Relaxed point defects in Nb2O5 (C2/c)

Each is one defect in a periodic cell, named by the atoms that it adds and removes. Nearby atoms may have rearranged, and its site needn't be the most stable one. Unless it was free, the lattice is the bulk crystal's, which may come from another functional.

One O vacancy (Nb20O49, charge +2), loosely relaxed in r2SCAN:
69
Lattice="6.3976 -7.3391 0.0261 -7.8211 -2.4464 5.3683 -4.9741 -7.3391 -5.4205" pbc="T T T"
Nb -3.544 -11.066 -4.081
O -5.328 -6.89 -4.095
Nb -3.553 -6.147 -4.084
Nb -0.72 -13.51 -4.037
O -1.761 -15.068 -3.424
O -1.732 -10.141 -3.415
O -4.267 -9.5 -2.959
O 2.13 -11.982 -2.815
O -7.117 -10.056 -2.575
O -0.722 -12.52 -2.51
O -0.705 -7.61 -2.509
O 3.174 -9.348 -2.083
O -3.216 -6.973 -2.062
O -3.227 -11.861 -2.05
Nb -4.195 -13.427 -1.392
Nb -1.424 -10.955 -1.367
Nb 2.26 -10.821 -1.409
Nb -7.789 -8.511 -1.384
Nb -4.25 -8.507 -1.433
O -6.03 -7.754 -1.418
Nb -1.438 -6.084 -1.377
O -5.983 -12.635 -1.323
O 0.402 -10.363 -1.267
O 0.343 -5.343 -1.343
Nb 2.035 -6.283 -1.226
O -2.443 -14.312 -0.715
O -8.832 -11.885 -0.743
O -2.455 -9.391 -0.704
O 3.942 -6.98 -0.678
O -2.628 -4.621 -0.661
O -4.98 -10.013 -0.265
O -4.975 -14.921 -0.204
O 1.377 -7.767 -0.195
O 1.44 -2.752 -0.215
O -7.796 -9.502 0.142
O -1.51 -2.214 0.106
O -7.802 -14.403 0.189
O -1.44 -11.929 0.166
O -1.416 -7.052 0.169
O -10.325 -10.128 0.623
O -3.985 -7.598 0.626
O -3.926 -12.552 0.669
O 2.432 -5.295 0.701
O -4.037 -2.923 0.663
O -6.696 -6.771 1.228
O -6.747 -11.746 1.334
Nb -8.545 -11.037 1.311
Nb -4.973 -10.996 1.259
Nb -2.145 -8.579 1.313
Nb -8.556 -6.119 1.308
O -0.369 -4.442 1.321
Nb -2.148 -3.73 1.336
O -0.384 -9.334 1.394
Nb 1.418 -8.701 1.447
Nb -4.934 -6.365 1.761
O -3.172 -10.102 1.99
O -9.55 -7.664 1.968
O -3.201 -5.267 2.021
O -5.671 -4.571 2.409
O -5.686 -9.466 2.473
O 0.697 -7.078 2.5
O -8.523 -5.132 2.84
O -2.193 -7.569 2.856
O -4.648 -2.102 3.367
O -4.718 -7.027 3.483
Nb -2.785 -10.911 4.027
Nb -5.649 -3.676 4.025
O -1.022 -10.219 4.085
Nb -2.73 -6.056 4.105

One Nb vacancy (Nb19O50, charge -5), loosely relaxed in r2SCAN:
69
Lattice="6.3976 -7.3391 0.0261 -7.8211 -2.4464 5.3683 -4.9741 -7.3391 -5.4205" pbc="T T T"
Nb -0.508 -13.562 -4.085
Nb -3.545 -11.133 -4.022
O -5.415 -7.11 -4.032
O -1.73 -15.047 -3.376
O -1.721 -10.157 -3.443
O 2.058 -11.829 -2.923
O -4.258 -9.508 -2.907
O -0.642 -12.548 -2.48
O -7.068 -10.05 -2.541
O -0.704 -7.622 -2.494
O -3.21 -11.831 -2.079
O 3.167 -9.383 -2.017
O -3.231 -6.981 -1.857
O -6.048 -12.617 -1.393
Nb -1.461 -11.09 -1.418
Nb 2.085 -10.98 -1.414
O 0.304 -10.218 -1.376
Nb -7.812 -8.497 -1.4
Nb -4.232 -8.512 -1.39
Nb -1.541 -6.07 -1.417
O -6.038 -7.786 -1.321
Nb 2.103 -6.041 -1.319
O 0.344 -5.376 -1.32
Nb -4.387 -13.669 -1.195
O -8.793 -11.911 -0.792
O -2.411 -14.294 -0.679
O -2.456 -9.421 -0.702
O 3.957 -6.963 -0.676
O -2.469 -4.499 -0.698
O -5.051 -15.065 -0.411
O -4.968 -10.04 -0.189
O 1.455 -7.656 -0.224
O -4.978 -5.148 -0.19
O 1.427 -2.737 -0.146
O -7.776 -9.484 0.135
O -1.427 -2.176 0.147
O -7.785 -14.406 0.153
O -1.401 -11.913 0.203
O -1.399 -7.033 0.179
O -10.23 -10.27 0.545
O -3.965 -12.598 0.672
O -3.963 -7.669 0.718
O 2.412 -5.272 0.654
O -3.936 -2.77 0.75
O -6.765 -11.741 1.253
Nb -8.637 -10.994 1.302
Nb -5.019 -11.042 1.339
Nb -2.129 -8.6 1.274
O -6.753 -6.865 1.334
Nb -8.583 -6.174 1.325
O -0.389 -4.412 1.31
Nb -2.186 -3.686 1.334
O -0.344 -9.314 1.362
Nb 1.439 -8.518 1.393
Nb -5.001 -6.108 1.37
O -3.162 -10.12 1.985
O -3.132 -5.256 1.988
O -9.407 -7.642 2.072
O 0.752 -7.002 2.45
O -5.694 -9.502 2.497
O -5.634 -4.629 2.568
O -2.131 -7.607 2.828
O -8.52 -5.116 2.836
O -4.653 -6.99 3.374
O -4.644 -2.081 3.385
Nb -2.868 -10.958 4.017
O -1.088 -10.227 3.99
Nb -2.805 -6.077 4.032
Nb -5.71 -3.568 4.155

One interstitial O atom (Nb20O51, charge -2), loosely relaxed in r2SCAN:
71
Lattice="6.3976 -7.3391 0.0261 -7.8211 -2.4464 5.3683 -4.9741 -7.3391 -5.4205" pbc="T T T"
Nb -0.717 -13.49 -4.079
Nb -3.554 -11.071 -4.058
O -5.322 -6.891 -4.059
Nb -3.557 -6.149 -4.02
O -1.658 -15.066 -3.408
O -1.761 -10.16 -3.361
O 2.102 -11.936 -2.854
O -4.27 -9.528 -2.882
O -0.73 -12.511 -2.529
O -7.053 -10.084 -2.514
O -0.876 -7.588 -2.464
O -3.296 -11.884 -1.995
O 3.163 -9.457 -2.036
O -3.298 -6.962 -1.973
O -6.051 -7.807 -1.355
Nb 2.187 -6.082 -1.395
O 0.364 -5.396 -1.369
Nb -1.449 -11.022 -1.322
Nb 2.13 -10.956 -1.295
Nb -7.854 -8.51 -1.347
Nb -4.274 -8.533 -1.343
Nb -1.422 -6.093 -1.278
Nb -4.419 -13.316 -1.231
O 0.329 -10.292 -1.242
O -2.438 -14.337 -0.671
O -8.772 -11.864 -0.696
O -2.459 -9.463 -0.689
O 3.949 -6.987 -0.69
O -2.483 -4.541 -0.699
O -4.966 -14.999 -0.205
O -5.954 -12.501 -0.154
O 1.449 -7.606 -0.184
O -4.962 -5.202 -0.177
O 1.497 -2.721 -0.168
O -4.987 -10.018 -0.148
O -7.778 -14.446 0.123
O -1.354 -12.01 0.198
O -7.823 -9.513 0.189
O -1.469 -2.134 0.158
O -1.439 -7.073 0.258
O -3.774 -12.62 0.695
O -10.392 -10.137 0.659
O -3.932 -7.72 0.691
O 2.446 -5.264 0.717
O -3.931 -2.804 0.693
O -0.359 -4.313 1.102
Nb -5.086 -11.216 1.247
Nb -8.609 -11.047 1.358
O -0.361 -9.346 1.366
Nb -2.174 -8.69 1.38
Nb 1.388 -8.498 1.416
O -6.712 -6.945 1.355
Nb -8.497 -6.219 1.357
Nb -4.937 -6.184 1.363
Nb -2.191 -3.685 1.362
O -6.909 -11.641 1.806
O -3.189 -10.257 1.95
O -9.578 -7.708 2.007
O -3.231 -5.226 2.023
O -5.628 -9.515 2.459
O -5.723 -4.638 2.505
O 0.838 -7.142 2.601
O -2.255 -7.775 2.942
O -8.492 -5.221 2.888
O -1.012 -5.643 3.068
O -4.623 -6.95 3.415
O -4.607 -2.142 3.384
Nb -2.861 -10.983 3.996
O -1.061 -10.273 4.03
Nb -5.666 -3.658 4.031
Nb -2.665 -6.01 4.051

One interstitial O atom (Nb20O51, charge -1, atomic moments summing to 0.9 μB), loosely relaxed in r2SCAN:
71
Lattice="6.3976 -7.3391 0.0261 -7.8211 -2.4464 5.3683 -4.9741 -7.3391 -5.4205" pbc="T T T"
Nb -0.703 -13.48 -4.069
Nb -3.519 -11.063 -4.066
O -5.324 -6.901 -4.048
Nb -3.551 -6.156 -4.029
O -1.723 -15.032 -3.384
O -1.737 -10.149 -3.359
O -4.275 -9.554 -2.868
O 2.117 -11.959 -2.828
O -0.716 -12.497 -2.52
O -7.079 -10.028 -2.537
O -0.801 -7.602 -2.472
O -6.031 -12.586 -2.341
O -3.266 -11.899 -1.996
O 3.172 -9.459 -1.99
O -3.259 -6.986 -1.981
Nb 2.183 -6.087 -1.364
O 0.37 -5.411 -1.378
Nb -4.369 -13.364 -1.319
Nb -1.426 -11.006 -1.317
Nb 2.146 -10.971 -1.281
Nb -7.848 -8.494 -1.349
Nb -4.259 -8.533 -1.348
O -6.04 -7.807 -1.345
Nb -1.422 -6.085 -1.283
O 0.348 -10.278 -1.23
O -2.466 -14.314 -0.688
O -8.791 -11.872 -0.724
O -2.458 -9.457 -0.672
O 3.945 -7.007 -0.668
O -2.475 -4.551 -0.657
O -6.044 -12.599 -0.352
O -4.964 -14.988 -0.192
O -4.996 -10.065 -0.171
O 1.441 -7.636 -0.163
O -4.981 -5.215 -0.183
O 1.518 -2.71 -0.171
O -7.836 -14.458 0.119
O -1.394 -11.992 0.209
O -7.821 -9.515 0.178
O -1.436 -7.081 0.241
O -1.462 -2.174 0.212
O -3.856 -12.622 0.704
O -10.367 -10.144 0.67
O -3.946 -7.737 0.699
O 2.438 -5.278 0.716
O -3.921 -2.834 0.737
O -0.3 -4.355 1.028
Nb -5.03 -11.147 1.293
O -6.755 -6.947 1.342
Nb -4.976 -6.2 1.348
Nb -8.582 -11.034 1.359
O -0.356 -9.335 1.39
Nb -2.158 -8.675 1.383
Nb 1.44 -8.579 1.394
Nb -8.529 -6.201 1.356
Nb -2.113 -3.769 1.429
O -6.838 -11.706 1.685
O -3.187 -10.218 1.985
O -9.581 -7.71 2.013
O -3.254 -5.271 2.017
O -5.627 -9.524 2.482
O -5.728 -4.64 2.501
O 0.725 -7.137 2.604
O -2.168 -7.667 2.914
O -8.511 -5.213 2.891
O -4.643 -6.971 3.411
O -4.621 -2.119 3.398
Nb -2.74 -6.02 4.029
Nb -5.68 -3.645 4.02
Nb -2.862 -11.014 4.063
O -1.073 -10.271 4.053

One interstitial Nb atom (Nb21O50, charge +5), loosely relaxed in r2SCAN:
71
Lattice="6.3976 -7.3391 0.0261 -7.8211 -2.4464 5.3683 -4.9741 -7.3391 -5.4205" pbc="T T T"
O -5.266 -6.862 -4.059
Nb -3.498 -6.129 -4.108
Nb -0.605 -13.414 -4.02
Nb -3.707 -10.979 -4.007
O -1.724 -15.013 -3.46
O -1.779 -10.225 -3.35
O 2.303 -11.926 -2.912
O -4.31 -9.484 -2.875
O -0.696 -7.601 -2.71
O -0.68 -12.514 -2.458
O -7.115 -10.085 -2.503
O -3.243 -11.864 -2.006
O 3.127 -9.355 -1.997
O -3.188 -6.97 -2.025
Nb -7.897 -8.384 -1.646
O 0.375 -5.495 -1.551
Nb -4.264 -13.436 -1.461
O -6.043 -12.671 -1.387
Nb 2.126 -10.929 -1.375
O 0.345 -10.231 -1.417
O -6.094 -7.79 -1.373
Nb -1.438 -10.931 -1.348
Nb -4.296 -8.484 -1.326
Nb -1.557 -6.095 -1.257
Nb 2.243 -5.933 -1.02
O -2.446 -14.281 -0.754
O -8.846 -11.864 -0.797
O -2.474 -9.411 -0.7
O 3.944 -6.925 -0.651
O -2.446 -4.516 -0.699
O -4.941 -14.958 -0.252
O 1.398 -7.649 -0.264
O -4.966 -5.164 -0.256
O -4.991 -10.016 -0.16
O 1.431 -2.705 -0.146
O -7.791 -9.455 0.109
O -7.851 -14.33 0.195
O -1.338 -11.887 0.238
O -1.417 -7.058 0.243
O -1.433 -2.118 0.238
O -10.313 -10.157 0.6
O -3.96 -2.815 0.643
O -3.993 -12.603 0.656
O -3.97 -7.675 0.67
O 2.403 -5.23 0.773
Nb -8.696 -11.329 1.111
O -6.809 -11.676 1.314
Nb -4.976 -11.066 1.337
O -0.409 -9.374 1.294
Nb -2.186 -8.647 1.344
Nb 1.343 -8.623 1.271
O -6.809 -6.886 1.285
Nb -4.897 -6.044 1.318
Nb -8.637 -5.895 1.276
O -0.42 -4.483 1.278
Nb -2.178 -3.644 1.348
Nb -7.353 -8.702 1.787
O -9.306 -7.732 1.873
O -3.216 -10.152 2.007
O -3.19 -5.256 1.994
O 0.706 -7.069 2.427
O -5.709 -9.384 2.466
O -5.773 -4.638 2.468
O -2.145 -7.643 2.895
O -8.578 -5.17 2.921
O -4.68 -2.089 3.317
O -4.698 -6.977 3.379
O -1.111 -10.213 4.021
Nb -2.785 -6.126 3.976
Nb -5.748 -3.6 3.978
Nb -2.883 -10.955 4.08

One interstitial Nb atom (Nb21O50, charge +4, atomic moments summing to 0.9 μB), loosely relaxed in r2SCAN:
71
Lattice="6.3976 -7.3391 0.0261 -7.8211 -2.4464 5.3683 -4.9741 -7.3391 -5.4205" pbc="T T T"
O -5.277 -6.858 -4.074
Nb -3.509 -6.13 -4.114
Nb -0.64 -13.439 -4.018
Nb -3.675 -11.026 -4.042
O -1.733 -15.022 -3.43
O -1.776 -10.203 -3.358
O 2.276 -11.928 -2.912
O -4.298 -9.501 -2.899
O -0.698 -7.6 -2.691
O -0.679 -12.505 -2.464
O -7.118 -10.08 -2.505
O -3.238 -11.857 -2.015
O 3.14 -9.376 -2.003
O -3.211 -6.974 -2.041
Nb -7.882 -8.417 -1.573
Nb -4.258 -13.429 -1.456
O 0.314 -5.454 -1.511
O -6.039 -12.662 -1.39
Nb -1.432 -10.937 -1.356
Nb 2.122 -10.928 -1.378
O 0.342 -10.215 -1.412
Nb -4.293 -8.515 -1.354
O -6.085 -7.785 -1.384
Nb -1.586 -6.099 -1.263
Nb 2.231 -5.931 -1.09
O -2.448 -14.27 -0.755
O -8.838 -11.854 -0.795
O -2.468 -9.406 -0.707
O -2.466 -4.514 -0.693
O 3.962 -6.937 -0.63
O -4.949 -14.953 -0.257
O -4.978 -5.161 -0.262
O -4.988 -10.025 -0.184
O 1.395 -7.629 -0.245
O 1.442 -2.716 -0.163
O -7.837 -14.341 0.185
O -1.35 -11.882 0.232
O -7.784 -9.425 0.155
O -1.428 -7.057 0.238
O -1.429 -2.128 0.227
O -10.324 -10.155 0.596
O -3.96 -2.809 0.642
O -3.996 -12.599 0.66
O -3.977 -7.677 0.667
O 2.45 -5.229 0.778
Nb -8.687 -11.301 1.11
O -6.818 -11.724 1.3
Nb -5.007 -11.056 1.33
O -0.395 -9.356 1.31
Nb -2.179 -8.656 1.34
Nb 1.369 -8.606 1.282
O -6.81 -6.877 1.288
Nb -4.886 -6.047 1.308
Nb -8.653 -5.902 1.275
O -0.416 -4.482 1.282
Nb -2.168 -3.64 1.34
Nb -7.326 -8.665 1.893
O -9.35 -7.724 1.869
O -3.199 -10.161 1.993
O -3.184 -5.25 1.981
O 0.698 -7.058 2.434
O -5.664 -9.475 2.501
O -5.765 -4.632 2.458
O -2.146 -7.641 2.887
O -8.571 -5.169 2.913
O -4.679 -2.09 3.333
O -4.683 -6.957 3.368
O -1.108 -10.216 4.016
Nb -2.782 -6.131 3.985
Nb -5.746 -3.602 3.972
Nb -2.891 -10.94 4.077

O in place of one Nb atom (Nb19O51, charge -1), loosely relaxed in r2SCAN:
70
Lattice="6.3976 -7.3391 0.0261 -7.8211 -2.4464 5.3683 -4.9741 -7.3391 -5.4205" pbc="T T T"
O -4.077 -6.126 -4.46
O -5.179 -6.86 -4.165
Nb -0.849 -13.402 -4.072
Nb -3.578 -10.923 -4.07
O -1.687 -15.013 -3.397
O -1.715 -10.178 -3.396
O 2.057 -11.806 -2.927
O -4.228 -9.443 -2.946
O -0.698 -12.514 -2.502
O -7.078 -10.062 -2.518
O -0.709 -7.645 -2.477
O -3.23 -11.84 -2.063
O 3.189 -9.4 -2.015
O -3.235 -6.968 -1.856
Nb -4.121 -13.311 -1.367
Nb 2.201 -11.025 -1.387
Nb -7.79 -8.547 -1.38
Nb -4.231 -8.451 -1.35
O -6.039 -7.76 -1.407
Nb -1.461 -6.093 -1.385
Nb 2.135 -6.088 -1.365
O -5.977 -12.798 -1.299
Nb -1.338 -10.898 -1.337
O 0.405 -10.203 -1.281
O 0.38 -5.38 -1.293
O -8.777 -11.913 -0.796
O -2.543 -14.387 -0.652
O -2.438 -9.408 -0.714
O 3.968 -6.961 -0.678
O -2.412 -4.494 -0.677
O 1.416 -2.78 -0.265
O -5.549 -15.379 -0.205
O -4.943 -10.076 -0.224
O -4.943 -5.184 -0.212
O 1.466 -7.603 -0.148
O -1.447 -11.964 0.12
O -7.787 -14.402 0.198
O -7.761 -9.471 0.171
O -1.411 -7.047 0.205
O -1.396 -2.132 0.196
O -10.239 -10.315 0.518
O -3.99 -12.672 0.663
O -3.961 -7.71 0.707
O 2.457 -5.233 0.737
O -3.912 -2.784 0.744
O -6.773 -11.732 1.259
Nb -5.009 -11.062 1.313
Nb -8.62 -10.995 1.308
O -0.356 -9.337 1.338
Nb -2.159 -8.586 1.331
O -6.745 -6.871 1.303
Nb -2.143 -3.712 1.343
Nb 1.415 -8.624 1.368
Nb -8.582 -6.21 1.358
Nb -4.998 -6.117 1.355
O -0.335 -4.409 1.388
O -3.171 -10.134 1.975
O -3.092 -5.271 2
O -9.43 -7.669 2.086
O -5.717 -9.521 2.471
O -5.609 -4.626 2.511
O 0.737 -7.121 2.618
O -8.496 -5.111 2.837
O -2.111 -7.64 2.891
O -4.63 -7.002 3.385
O -4.627 -2.07 3.37
Nb -2.877 -10.979 4.02
O -1.054 -10.24 4.019
Nb -2.822 -6.089 4.03
Nb -5.667 -3.575 4.076

O in place of one Nb atom (Nb19O51, charge -3, atomic moments summing to 1.7 μB), loosely relaxed in r2SCAN:
70
Lattice="6.3976 -7.3391 0.0261 -7.8211 -2.4464 5.3683 -4.9741 -7.3391 -5.4205" pbc="T T T"
Nb -3.523 -11.037 -4.129
Nb -0.587 -13.56 -4.048
O -5.478 -7.106 -4.002
O -1.724 -10.198 -3.419
O -1.787 -15.042 -3.333
O 2.007 -11.803 -2.907
O -4.233 -9.508 -2.926
O -0.694 -12.515 -2.453
O -7.094 -10.063 -2.514
O -0.709 -7.655 -2.491
O -3.248 -11.831 -2.062
O 3.196 -9.404 -2.01
O -3.237 -6.988 -1.871
Nb -4.163 -13.3 -1.38
Nb -1.306 -10.98 -1.39
Nb 2.188 -11.016 -1.377
Nb -7.803 -8.514 -1.386
Nb -4.217 -8.521 -1.391
Nb -1.51 -6.119 -1.403
O -6.004 -12.748 -1.333
O 0.396 -10.175 -1.271
O -6.042 -7.807 -1.314
Nb 2.106 -6.062 -1.314
O 0.35 -5.391 -1.309
O -8.784 -11.937 -0.81
O -2.531 -14.345 -0.662
O -2.441 -9.432 -0.72
O -2.438 -4.519 -0.671
O 3.942 -6.983 -0.647
O -5.213 -15.151 -0.358
O 1.386 -2.797 -0.281
O -4.95 -10.079 -0.194
O 1.44 -7.635 -0.162
O -4.962 -5.18 -0.203
O -7.805 -14.435 0.172
O -1.444 -11.93 0.158
O -7.808 -9.488 0.158
O -1.402 -7.06 0.195
O -1.426 -2.199 0.166
O -10.253 -10.394 0.527
O -3.994 -12.656 0.673
O -11.331 -8.288 0.711
O -3.951 -7.71 0.712
O 2.387 -5.256 0.675
O -3.925 -2.788 0.773
O -6.77 -11.76 1.252
Nb -8.626 -11.012 1.29
Nb -2.14 -8.62 1.306
O -6.753 -6.868 1.306
Nb -8.574 -6.165 1.348
Nb -4.987 -6.147 1.346
Nb -5.026 -11.055 1.35
O -0.347 -9.329 1.38
Nb 1.449 -8.597 1.389
O -0.347 -4.421 1.388
Nb -2.137 -3.726 1.363
O -3.162 -10.142 1.993
O -3.107 -5.282 1.987
O -9.387 -7.639 2.105
O -5.706 -9.535 2.516
O -5.617 -4.642 2.509
O 0.697 -7.066 2.586
O -8.497 -5.107 2.845
O -2.12 -7.646 2.863
O -4.642 -7.013 3.374
O -4.663 -2.082 3.406
Nb -2.861 -10.963 4.047
O -1.07 -10.234 4.024
Nb -2.826 -6.126 4.041
Nb -5.69 -3.596 4.072

O in place of one Nb atom (Nb19O51, charge -5), loosely relaxed in r2SCAN:
70
Lattice="6.3976 -7.3391 0.0261 -7.8211 -2.4464 5.3683 -4.9741 -7.3391 -5.4205" pbc="T T T"
O -2.449 -8.116 -4.481
Nb -3.507 -11.047 -4.077
Nb -0.546 -13.567 -4.045
O -5.454 -7.113 -3.963
O -1.759 -15.049 -3.352
O -1.663 -10.267 -3.375
O 2.073 -11.871 -2.923
O -4.219 -9.526 -2.846
O -7.075 -10.044 -2.519
O -0.675 -12.568 -2.433
O -0.628 -7.677 -2.382
O -3.231 -11.87 -2.015
O 3.141 -9.407 -2.005
O -3.207 -6.99 -1.832
Nb -4.317 -13.444 -1.437
O -6.075 -12.626 -1.408
Nb 2.126 -11.05 -1.401
Nb -1.402 -11.049 -1.354
Nb -7.84 -8.5 -1.386
Nb -1.509 -6.081 -1.394
O 0.341 -10.228 -1.342
Nb -4.236 -8.486 -1.339
O -6.071 -7.813 -1.281
Nb 2.111 -6.072 -1.316
O 0.36 -5.371 -1.299
O -5.038 -15.033 -0.675
O -2.483 -14.305 -0.706
O -8.839 -11.861 -0.746
O -2.456 -9.444 -0.688
O 3.959 -6.963 -0.665
O -2.441 -4.501 -0.68
O -4.981 -10.06 -0.181
O 1.466 -7.662 -0.244
O -4.969 -5.14 -0.152
O 1.383 -2.706 -0.183
O -10.994 -8.817 -0.004
O -7.795 -14.394 0.18
O -1.398 -11.945 0.228
O -7.905 -9.522 0.154
O -1.399 -6.996 0.225
O -1.425 -2.174 0.164
O -3.978 -12.622 0.648
O -3.965 -7.667 0.732
O 2.409 -5.238 0.657
O -3.922 -2.772 0.731
O -6.718 -11.814 1.255
Nb -4.971 -11.068 1.338
O -0.382 -9.242 1.344
Nb -2.244 -8.506 1.312
Nb -8.616 -6.222 1.313
Nb -8.537 -11.065 1.427
Nb 1.403 -8.583 1.356
O -6.769 -6.857 1.355
O -0.357 -4.382 1.36
Nb -2.153 -3.684 1.354
Nb -5.104 -5.902 1.535
O -3.178 -10.133 1.997
O -3.131 -5.232 2.02
O -9.387 -7.709 2.087
O 0.758 -6.896 2.314
O -5.697 -9.504 2.492
O -5.677 -4.508 2.617
O -8.591 -5.168 2.827
O -2.166 -7.595 2.894
O -4.646 -2.072 3.297
O -4.664 -6.955 3.394
O -1.131 -10.274 3.937
Nb -2.893 -10.986 4.009
Nb -2.875 -6.039 4.081
Nb -5.717 -3.299 4.416

O in place of one Nb atom (Nb19O51, charge -2, atomic moments summing to 0.9 μB), loosely relaxed in r2SCAN:
70
Lattice="6.3976 -7.3391 0.0261 -7.8211 -2.4464 5.3683 -4.9741 -7.3391 -5.4205" pbc="T T T"
O -5.217 -6.808 -4.289
Nb -0.717 -13.448 -4.051
Nb -3.541 -11.004 -4.079
O -1.686 -15.01 -3.397
O -1.716 -10.188 -3.384
O 1.998 -11.747 -2.897
O -4.216 -9.488 -2.931
O -0.695 -12.513 -2.489
O -7.074 -10.065 -2.512
O -0.704 -7.647 -2.477
O -3.244 -11.87 -2.035
O 3.187 -9.385 -2.006
O -3.239 -6.98 -1.859
Nb 2.189 -11.002 -1.36
Nb -7.795 -8.544 -1.374
Nb -4.235 -8.482 -1.371
O -6.039 -7.763 -1.42
Nb -1.482 -6.1 -1.395
Nb -4.158 -13.344 -1.341
O -5.989 -12.76 -1.321
Nb -1.345 -10.923 -1.335
Nb 2.132 -6.074 -1.335
O 0.368 -5.386 -1.285
O 0.379 -10.19 -1.247
O -8.767 -11.901 -0.812
O -2.443 -9.422 -0.71
O 3.963 -6.96 -0.676
O -2.421 -4.499 -0.674
O -2.53 -14.382 -0.649
O -5.45 -15.265 -0.36
O -4.95 -10.065 -0.199
O 1.459 -7.614 -0.152
O -4.954 -5.181 -0.202
O 1.433 -2.794 -0.245
O -1.444 -11.964 0.146
O -7.853 -14.362 0.201
O -7.759 -9.47 0.176
O -1.412 -7.053 0.199
O -1.401 -2.143 0.197
O -10.223 -10.344 0.523
O -3.992 -12.667 0.68
O -3.963 -7.71 0.705
O 2.475 -5.26 0.74
O -5.448 -15.809 0.828
O -3.911 -2.777 0.776
O -6.77 -11.736 1.255
Nb -5.015 -11.06 1.337
Nb -8.628 -11.005 1.31
Nb -2.158 -8.593 1.323
O -6.749 -6.88 1.304
O -0.352 -9.326 1.358
Nb 1.424 -8.609 1.379
Nb -8.584 -6.207 1.362
Nb -4.998 -6.128 1.357
O -0.336 -4.421 1.38
Nb -2.136 -3.716 1.351
O -3.164 -10.138 1.98
O -3.098 -5.269 1.989
O -9.43 -7.673 2.09
O -5.711 -9.519 2.499
O -5.613 -4.635 2.517
O 0.734 -7.104 2.605
O -8.518 -5.134 2.849
O -2.132 -7.633 2.872
O -4.641 -6.997 3.382
O -4.627 -2.068 3.381
Nb -2.867 -10.969 4.032
O -1.056 -10.279 3.981
Nb -2.826 -6.091 4.038
Nb -5.668 -3.58 4.082

O in place of one Nb atom (Nb19O51, charge -4, atomic moments summing to 0.9 μB), loosely relaxed in r2SCAN:
70
Lattice="6.3976 -7.3391 0.0261 -7.8211 -2.4464 5.3683 -4.9741 -7.3391 -5.4205" pbc="T T T"
Nb -3.514 -11.041 -4.093
Nb -0.557 -13.562 -4.041
O -5.426 -7.069 -4.002
O -1.696 -10.223 -3.393
O -1.758 -15.056 -3.337
O 2.079 -11.876 -2.916
O -4.227 -9.502 -2.891
O -7.092 -10.049 -2.503
O -0.686 -12.541 -2.432
O -0.679 -7.663 -2.446
O -3.243 -11.833 -2.017
O 3.159 -9.406 -2.003
O -3.227 -6.981 -1.856
Nb -4.25 -13.345 -1.401
O -6.039 -12.647 -1.391
Nb -1.35 -11.014 -1.367
Nb 2.159 -11.045 -1.396
Nb -7.82 -8.498 -1.376
Nb -4.225 -8.494 -1.368
Nb -1.512 -6.092 -1.403
O 0.375 -10.205 -1.321
O -6.056 -7.794 -1.304
Nb 2.11 -6.058 -1.3
O 0.351 -5.382 -1.298
O -8.785 -11.91 -0.79
O -2.534 -14.326 -0.678
O -2.456 -9.43 -0.7
O -2.438 -4.506 -0.67
O 3.945 -6.972 -0.639
O -5.247 -14.865 -0.438
O -4.981 -10.046 -0.19
O 1.45 -7.652 -0.195
O -4.969 -5.158 -0.17
O 1.374 -2.785 -0.243
O -11.145 -8.592 0.09
O -7.827 -14.403 0.195
O -1.406 -11.932 0.2
O -7.851 -9.497 0.165
O -1.408 -7.034 0.202
O -1.431 -2.182 0.183
O -3.958 -12.58 0.674
O -10.244 -10.527 0.65
O -3.97 -7.665 0.735
O 2.386 -5.253 0.684
O -3.927 -2.786 0.774
O -6.733 -11.792 1.26
Nb -4.992 -11.032 1.342
Nb -2.177 -8.567 1.308
O -6.767 -6.853 1.329
Nb -8.612 -6.187 1.334
Nb -8.558 -11.047 1.356
O -0.36 -9.288 1.365
Nb 1.437 -8.588 1.377
Nb -5.034 -6.057 1.431
O -0.351 -4.399 1.385
Nb -2.146 -3.707 1.376
O -3.18 -10.123 1.999
O -3.115 -5.258 2.004
O -9.393 -7.677 2.09
O -5.704 -9.513 2.519
O 0.746 -6.991 2.463
O -5.63 -4.594 2.595
O -8.557 -5.148 2.848
O -2.147 -7.615 2.867
O -4.649 -6.991 3.397
O -4.67 -2.064 3.4
Nb -2.907 -10.987 4.037
O -1.132 -10.265 3.958
Nb -2.842 -6.088 4.067
Nb -5.732 -3.489 4.204
